Relaxed structures: Pnma SnSe(100) on Pnnm In4Te3(010)

3 cells of SnSe(100) on 1 of In4Te3(010), with [001] along [001]; the film is strained by +4.0% and −3.4% in the plane and +0.3% along its normal. The learned potential PET-MAD placed the film on the substrate, for up to three pairs of terminations. DFT then relaxed up to 6 Å on each side of the interface, with the rest of the substrate held and the rest of the film rigid, and the same atoms of each slab alone.

The interface (24 In, 24 Se, 24 Sn and 18 Te atoms), relaxed in r2SCAN+rVV10:
90
Lattice="4.45 0 0 0 12.8343 0 0 0 64" pbc="T T F"
Te 4.448 8.245 7.384
In 4.447 11.348 7.806
In 2.222 8.19 9.143
Te 2.225 10.954 10.164
In 2.232 6.761 11.537
Te 2.233 1.772 11.935
In 4.448 10.904 12.132
Te 0.005 8.155 12.902
In 2.22 4.37 13.057
In 0.011 0.576 13.402
Te 0 4.62 14.929
Te 2.225 10.923 15.241
In 2.225 7.755 15.313
In 0 1.874 15.866
In 0 10.96 17.029
In 2.225 5.079 17.582
Te 2.225 1.911 17.654
Te 0 8.214 17.966
In 0 12.512 19.346
In 2.225 8.41 19.836
Te 0 4.664 20.003
Te 2.225 11.081 20.781
In 0 1.993 20.948
In 2.225 6.095 21.438
Te 2.225 1.797 22.818
Te 0 8.328 23.13
In 0 11.496 23.202
In 2.225 4.543 23.754
In 2.225 8.291 24.918
In 0 1.338 25.471
Te 0 4.506 25.543
Te 2.225 11.037 25.855
In 2.222 6.999 27.41
In 4.449 10.786 27.697
Te 2.222 1.856 27.894
In 2.225 4.566 28.857
Te 4.448 8.245 28.873
In 4.444 0.369 29.142
Te 4.444 4.609 30.806
In 0.011 1.797 31.51
Te 2.225 1.611 33.287
In 2.276 4.681 33.48
Sn 0.174 1.413 36.26
Sn 0.144 5.711 36.303
Sn 0.161 10 36.283
Se 1.981 7.814 36.532
Se 1.977 3.576 36.624
Se 2.001 12.115 36.569
Se 4.202 1.417 38.986
Se 4.188 5.706 38.985
Se 4.194 9.97 38.956
Sn 2.366 7.841 39.234
Sn 2.41 3.549 39.315
Sn 2.387 12.127 39.258
Sn 1.445 1.413 42.034
Sn 1.445 5.691 42.034
Sn 1.445 9.969 42.034
Se 4.111 3.565 42.351
Se 4.111 7.843 42.351
Se 4.111 12.121 42.351
Se 1.889 1.419 44.753
Se 1.889 5.698 44.753
Se 1.889 9.976 44.753
Sn 3.672 3.549 45.074
Sn 3.672 7.827 45.074
Sn 3.672 12.106 45.074
Sn 0.256 1.414 47.795
Sn 0.256 5.692 47.795
Sn 0.256 9.97 47.795
Se 2.04 3.537 48.117
Se 2.04 7.815 48.117
Se 2.04 12.093 48.117
Se 4.269 1.393 50.516
Se 4.269 5.671 50.516
Se 4.269 9.949 50.516
Sn 2.484 3.55 50.834
Sn 2.484 7.828 50.834
Sn 2.484 12.106 50.834
Sn 1.52 1.412 53.64
Sn 1.52 5.69 53.64
Sn 1.52 9.968 53.64
Se 4.156 3.546 53.9
Se 4.156 7.824 53.9
Se 4.156 12.102 53.9
Se 1.933 1.41 56.331
Se 1.933 5.688 56.331
Se 1.933 9.966 56.331
Sn 3.768 3.549 56.597
Sn 3.768 7.827 56.597
Sn 3.768 12.105 56.597

The strained slab of Pnma SnSe(100) alone (24 Se and 24 Sn atoms), relaxed in r2SCAN+rVV10:
48
Lattice="4.45 0 0 0 12.8343 0 0 0 33.6" pbc="T T F"
Sn 0.134 1.423 6.671
Sn 0.134 5.7 6.67
Sn 0.134 9.979 6.67
Se 1.965 3.562 6.918
Se 1.965 7.84 6.917
Se 1.965 12.118 6.918
Se 4.183 1.423 9.342
Se 4.183 5.701 9.341
Se 4.183 9.979 9.341
Sn 2.364 3.561 9.61
Sn 2.365 7.839 9.61
Sn 2.364 12.118 9.611
Sn 1.416 1.41 12.399
Sn 1.416 5.688 12.399
Sn 1.416 9.966 12.399
Se 4.081 3.562 12.716
Se 4.081 7.84 12.716
Se 4.081 12.118 12.716
Se 1.86 1.416 15.118
Se 1.86 5.694 15.118
Se 1.86 9.972 15.118
Sn 3.642 3.546 15.438
Sn 3.642 7.824 15.438
Sn 3.642 12.102 15.438
Sn 0.227 1.41 18.16
Sn 0.227 5.688 18.16
Sn 0.227 9.966 18.16
Se 2.011 3.533 18.481
Se 2.011 7.812 18.481
Se 2.011 12.09 18.481
Se 4.24 1.389 20.881
Se 4.24 5.667 20.881
Se 4.24 9.945 20.881
Sn 2.455 3.546 21.199
Sn 2.455 7.824 21.199
Sn 2.455 12.102 21.199
Sn 1.491 1.409 24.004
Sn 1.491 5.687 24.004
Sn 1.491 9.965 24.004
Se 4.127 3.543 24.265
Se 4.127 7.821 24.265
Se 4.127 12.099 24.265
Se 1.903 1.406 26.695
Se 1.903 5.684 26.695
Se 1.903 9.962 26.695
Sn 3.739 3.546 26.961
Sn 3.739 7.824 26.961
Sn 3.739 12.102 26.961
